Relaxed structures: F-43m GaAs(110) on Fm-3m TmN(100)

3 cells of GaAs(110) on 6 of TmN(100), with [1-1-2] along [011]; the film is strained by +3.5% and −2.4% in the plane and +0.0% along its normal. The learned potential PET-MAD placed the film on the substrate, for up to three pairs of terminations. DFT then relaxed up to 6 Å on each side of the interface, with the rest of the substrate held and the rest of the film rigid, and the same atoms of each slab alone.

The interface (36 As, 36 Ga, 60 N and 60 Tm atoms), relaxed in r2SCAN+rVV10:
192
Lattice="6.755 0 0 0 10.1324 0 0 0 60.48" pbc="T T F"
Tm 1.689 1.687 6.799
Tm 5.066 1.687 6.799
Tm 1.689 5.064 6.799
Tm 5.066 5.064 6.799
Tm 1.689 8.442 6.799
Tm 5.066 8.442 6.799
N 3.374 3.375 6.851
N 6.752 3.375 6.851
N 3.374 6.753 6.851
N 6.752 6.753 6.851
N 3.374 10.13 6.851
N 6.752 10.13 6.851
Tm 0.001 -0.001 9.22
Tm 3.379 -0.001 9.22
N 1.686 1.689 9.201
N 5.063 1.689 9.201
Tm 0.001 3.377 9.22
Tm 3.379 3.377 9.22
N 1.686 5.067 9.201
N 5.063 5.067 9.201
Tm 0.001 6.754 9.22
Tm 3.379 6.754 9.22
N 1.686 8.444 9.201
N 5.063 8.444 9.201
N 0 0 11.711
N 3.377 0 11.711
Tm 1.689 1.689 11.711
Tm 5.066 1.689 11.711
N 0 3.378 11.711
N 3.377 3.378 11.711
Tm 1.689 5.066 11.711
Tm 5.066 5.066 11.711
N 0 6.755 11.711
N 3.377 6.755 11.711
Tm 1.689 8.444 11.711
Tm 5.066 8.444 11.711
Tm 0 0 14.1
Tm 3.377 0 14.1
N 1.689 1.689 14.1
N 5.066 1.689 14.1
Tm 0 3.378 14.1
Tm 3.377 3.378 14.1
N 1.689 5.066 14.1
N 5.066 5.066 14.1
Tm 0 6.755 14.1
Tm 3.377 6.755 14.1
N 1.689 8.444 14.1
N 5.066 8.444 14.1
N 0 0 16.488
N 3.377 0 16.488
Tm 1.689 1.689 16.488
Tm 5.066 1.689 16.488
N 0 3.378 16.488
N 3.377 3.378 16.488
Tm 1.689 5.066 16.488
Tm 5.066 5.066 16.488
N 0 6.755 16.488
N 3.377 6.755 16.488
Tm 1.689 8.444 16.488
Tm 5.066 8.444 16.488
Tm 0 0 18.876
Tm 3.377 0 18.876
N 1.689 1.689 18.876
N 5.066 1.689 18.876
Tm 0 3.378 18.876
Tm 3.377 3.378 18.876
N 1.689 5.066 18.876
N 5.066 5.066 18.876
Tm 0 6.755 18.876
Tm 3.377 6.755 18.876
N 1.689 8.444 18.876
N 5.066 8.444 18.876
N 0 0 21.264
N 3.377 0 21.264
Tm 1.689 1.689 21.264
Tm 5.066 1.689 21.264
N 0 3.378 21.264
N 3.377 3.378 21.264
Tm 1.689 5.066 21.264
Tm 5.066 5.066 21.264
N 0 6.755 21.264
N 3.377 6.755 21.264
Tm 1.689 8.444 21.264
Tm 5.066 8.444 21.264
Tm 0 0 23.652
Tm 3.377 0 23.652
N 1.689 1.689 23.652
N 5.066 1.689 23.652
Tm 0 3.378 23.652
Tm 3.377 3.378 23.652
N 1.689 5.066 23.652
N 5.066 5.066 23.652
Tm 0 6.755 23.652
Tm 3.377 6.755 23.652
N 1.689 8.444 23.652
N 5.066 8.444 23.652
N 3.399 0.015 26.021
Tm 5.061 1.683 26.044
Tm 1.684 5.06 25.986
Tm 1.684 8.437 26.037
Tm 5.059 8.461 26.033
Tm 1.705 1.701 26.054
N 0.026 3.409 26.064
N 3.36 3.401 26.1
Tm 5.064 5.061 26.069
N 0.026 6.741 26.072
N 3.343 6.736 26.074
N 6.737 10.13 26.054
N 1.662 1.713 28.306
N 5.103 1.685 28.31
N 5.043 5.167 28.28
N 5.047 8.431 28.343
N 1.721 8.493 28.252
Tm 0.026 0 28.374
Tm 3.365 0.003 28.401
Tm 6.745 3.313 28.422
Tm 3.389 6.797 28.402
Tm 6.68 6.82 28.434
Tm 3.444 3.346 28.51
N 1.697 4.996 28.876
Ga 1.25 4.986 30.824
As 5.614 3.904 31.113
As 1.112 7.447 31.177
As 3.445 0.594 31.268
Ga 3.274 8.373 31.734
Ga 5.57 1.597 31.774
As 2.333 3.976 33.028
Ga 4.656 4.71 33.219
Ga 2.398 1.505 33.283
As 4.675 7.217 33.302
Ga 0.191 8.097 33.321
As 0.205 0.46 33.353
Ga 1.325 4.756 35.177
As 3.526 0.558 35.259
Ga 5.793 1.431 35.296
As 5.782 3.916 35.253
As 1.298 7.253 35.304
Ga 3.544 8.183 35.283
As 0.159 0.532 37.258
Ga 2.424 1.411 37.258
As 2.411 3.91 37.258
Ga 4.676 4.788 37.258
As 4.662 7.287 37.258
Ga 0.172 8.166 37.258
As 3.537 0.532 39.256
Ga 5.801 1.411 39.256
As 5.788 3.91 39.256
Ga 1.298 4.788 39.256
As 1.285 7.287 39.256
Ga 3.55 8.166 39.256
As 0.159 0.532 41.254
Ga 2.424 1.411 41.254
As 2.411 3.91 41.254
Ga 4.676 4.788 41.254
As 4.662 7.287 41.254
Ga 0.172 8.166 41.254
As 3.537 0.532 43.252
Ga 5.801 1.411 43.252
As 5.788 3.91 43.252
Ga 1.298 4.788 43.252
As 1.285 7.287 43.252
Ga 3.55 8.166 43.252
As 0.159 0.532 45.249
Ga 2.424 1.411 45.249
As 2.411 3.91 45.249
Ga 4.676 4.788 45.249
As 4.662 7.287 45.249
Ga 0.172 8.166 45.249
As 3.537 0.532 47.247
Ga 5.801 1.411 47.247
As 5.788 3.91 47.247
Ga 1.298 4.788 47.247
As 1.285 7.287 47.247
Ga 3.55 8.166 47.247
Ga 2.413 1.42 49.229
Ga 4.665 4.797 49.229
Ga 0.162 8.175 49.229
As 0.139 0.544 49.258
As 2.39 3.921 49.258
As 4.642 7.299 49.258
As 3.537 0.517 51.227
As 5.789 3.894 51.227
As 1.285 7.272 51.227
Ga 5.806 1.393 51.322
Ga 1.303 4.77 51.322
Ga 3.555 8.148 51.322
Ga 2.081 1.638 52.805
Ga 4.333 5.016 52.805
Ga 6.585 8.393 52.805
As 6.743 0.614 53.474
As 2.24 3.991 53.474
As 4.491 7.369 53.474

The strained slab of F-43m GaAs(110) alone (36 As and 36 Ga atoms), relaxed in r2SCAN+rVV10:
72
Lattice="6.755 0 0 0 10.1324 0 0 0 35.84" pbc="T T F"
As 3.363 0.709 6.705
As 5.614 4.087 6.705
As 1.11 7.464 6.705
Ga 5.452 1.735 7.372
Ga 0.949 5.112 7.373
Ga 3.2 8.489 7.372
As 0.15 0.613 8.947
Ga 2.424 1.491 8.853
As 2.402 3.99 8.947
Ga 4.676 4.869 8.853
As 4.653 7.368 8.947
Ga 0.172 8.246 8.853
As 3.507 0.639 10.91
Ga 5.782 1.516 10.947
As 5.758 4.017 10.91
Ga 1.279 4.894 10.947
As 1.255 7.394 10.91
Ga 3.53 8.271 10.947
As 0.148 0.628 12.926
Ga 2.412 1.507 12.926
As 2.399 4.006 12.926
Ga 4.664 4.885 12.926
As 4.651 7.383 12.926
Ga 0.161 8.262 12.926
As 3.525 0.628 14.923
Ga 5.79 1.507 14.924
As 5.777 4.006 14.923
Ga 1.286 4.885 14.924
As 1.273 7.383 14.923
Ga 3.538 8.262 14.924
As 0.148 0.628 16.921
Ga 2.412 1.507 16.921
As 2.399 4.006 16.921
Ga 4.664 4.885 16.921
As 4.651 7.383 16.921
Ga 0.161 8.262 16.921
As 3.525 0.628 18.919
Ga 5.79 1.507 18.919
As 5.777 4.006 18.919
Ga 1.286 4.885 18.919
As 1.273 7.383 18.919
Ga 3.538 8.262 18.919
As 0.148 0.628 20.917
Ga 2.412 1.507 20.917
As 2.399 4.006 20.917
Ga 4.664 4.885 20.917
As 4.651 7.383 20.917
Ga 0.161 8.262 20.917
As 3.525 0.628 22.915
Ga 5.79 1.507 22.915
As 5.777 4.006 22.915
Ga 1.286 4.885 22.915
As 1.273 7.383 22.915
Ga 3.538 8.262 22.915
As 0.127 0.64 24.925
Ga 2.402 1.516 24.897
As 2.379 4.018 24.925
Ga 4.653 4.893 24.897
As 4.631 7.395 24.925
Ga 0.15 8.271 24.897
As 3.525 0.613 26.894
As 5.777 3.991 26.894
As 1.274 7.368 26.894
Ga 5.795 1.489 26.99
Ga 1.291 4.867 26.99
Ga 3.543 8.244 26.99
Ga 2.07 1.734 28.472
Ga 4.321 5.112 28.472
Ga 6.573 8.489 28.472
As 6.731 0.71 29.141
As 2.228 4.088 29.141
As 4.48 7.465 29.141
